Relaxed crystal structures

ZrCuSi2 (P4/nmm), relaxed in PBE:
{"group": "P4/nmm", "origin": 2, "cell": {"a": 3.704, "c": 9.111}, "sites": [["Zr", "2c", 0.25, 0.25, 0.2341], ["Cu", "2b", 0.75, 0.25, 0.5], ["Si", "2a", 0.75, 0.25, 0], ["Si", "2c", 0.25, 0.25, 0.6703]]}

Y2Zr3Si3 (Cmcm), relaxed in r2SCAN:
{"group": "Cmcm", "cell": {"a": 14.125, "b": 8.268, "c": 5.799}, "sites": [["Zr", "8e", 0.3339, 0, 0], ["Zr", "4c", 0, 0.2613, 0.25], ["Y", "8g", 0.1221, 0.8773, 0.25], ["Si", "4c", 0, 0.5991, 0.25], ["Si", "8g", 0.3053, 0.7016, 0.25]]}

ZrCuSi2 (Imm2), no spin, relaxed in r2SCAN:
{"group": "Imm2", "cell": {"a": 3.738, "b": 3.686, "c": 27.536}, "sites": [["Zr", "2a", 0, 0, 0], ["Zr", "2a", 0, 0, 0.6676], ["Zr", "2a", 0, 0, 0.3227], ["Si", "2a", 0, 0, 0.5451], ["Si", "2a", 0, 0, 0.4607], ["Si", "2a", 0, 0, 0.1365], ["Si", "2a", 0, 0, 0.8537], ["Si", "2b", 0, 0.5, 0.2443], ["Si", "2b", 0, 0.5, 0.7453], ["Cu", "2b", 0, 0.5, 0.0872], ["Cu", "2b", 0, 0.5, 0.9098], ["Cu", "2b", 0, 0.5, 0.4094]]}

Zr5Al2Si (Cmcm), relaxed in r2SCAN:
{"group": "Cmcm", "cell": {"a": 14.111, "b": 8.186, "c": 5.661}, "sites": [["Zr", "8e", 0.3388, 0, 0], ["Zr", "4c", 0, 0.2544, 0.25], ["Zr", "8g", 0.1191, 0.8798, 0.25], ["Si", "4c", 0, 0.6173, 0.25], ["Al", "8g", 0.3016, 0.6967, 0.25]]}

Zr5Ge2Si (Cmcm), relaxed in r2SCAN:
{"group": "Cmcm", "cell": {"a": 13.916, "b": 8.069, "c": 5.604}, "sites": [["Zr", "8e", 0.3349, 0, 0], ["Zr", "4c", 0, 0.2587, 0.25], ["Zr", "8g", 0.1253, 0.8715, 0.25], ["Si", "4c", 0, 0.6117, 0.25], ["Ge", "8g", 0.3059, 0.6929, 0.25]]}

YZr4Si3 (Cmcm), relaxed in r2SCAN:
{"group": "Cmcm", "cell": {"a": 14.186, "b": 8.02, "c": 5.683}, "sites": [["Zr", "8e", 0.3341, 0, 0], ["Y", "4c", 0, 0.2379, 0.25], ["Zr", "8g", 0.1304, 0.8707, 0.25], ["Si", "4c", 0, 0.6158, 0.25], ["Si", "8g", 0.3021, 0.6936, 0.25]]}

YZr4Si3 (Ama2), no spin, relaxed in r2SCAN:
{"group": "Ama2", "cell": {"a": 5.682, "b": 8.139, "c": 13.963}, "sites": [["Y", "4b", 0.25, 0.8769, 0.121], ["Zr", "4b", 0.25, 0.8741, 0.8724], ["Zr", "4b", 0.25, 0.2601, -0.0024], ["Zr", "4a", 0, 0, 0.3329], ["Zr", "4a", 0, 0, 0.667], ["Si", "4b", 0.25, 0.6065, -0.0034], ["Si", "4b", 0.25, 0.6918, 0.3066], ["Si", "4b", 0.25, 0.7019, 0.6954]]}

Zr5Ga2Si (Cmcm), relaxed in r2SCAN:
{"group": "Cmcm", "cell": {"a": 13.964, "b": 8.08, "c": 5.673}, "sites": [["Zr", "8e", 0.3356, 0, 0], ["Zr", "4c", 0, 0.2531, 0.25], ["Zr", "8g", 0.1214, 0.8778, 0.25], ["Si", "4c", 0, 0.6146, 0.25], ["Ga", "8g", 0.3043, 0.6945, 0.25]]}

YZr4Si3 (Amm2), no spin, relaxed in r2SCAN:
{"group": "Amm2", "cell": {"a": 5.69, "b": 13.947, "c": 8.137}, "sites": [["Y", "4d", 0, 0.123, 0.877], ["Zr", "2a", 0, 0, 0.2568], ["Si", "2a", 0, 0, 0.5978], ["Si", "4d", 0, 0.3057, 0.6996], ["Zr", "4e", 0.5, 0.1256, 0.1273], ["Zr", "2b", 0.5, 0, 0.7394], ["Si", "2b", 0.5, 0, 0.3874], ["Si", "4e", 0.5, 0.3058, 0.3059], ["Zr", "8f", 0.2518, 0.333, -0.0011]]}

YZr3Si4 (Pmmn), relaxed in r2SCAN:
{"group": "Pmmn", "origin": 2, "cell": {"a": 3.87, "b": 3.791, "c": 20.249}, "sites": [["Y", "2a", 0.25, 0.25, 0.9436], ["Zr", "2b", 0.25, 0.75, 0.7959], ["Zr", "2b", 0.25, 0.75, 0.3083], ["Zr", "2a", 0.25, 0.25, 0.448], ["Si", "2a", 0.25, 0.25, 0.0957], ["Si", "2b", 0.25, 0.75, 0.1725], ["Si", "2b", 0.25, 0.75, 0.6605], ["Si", "2a", 0.25, 0.25, 0.5835]]}
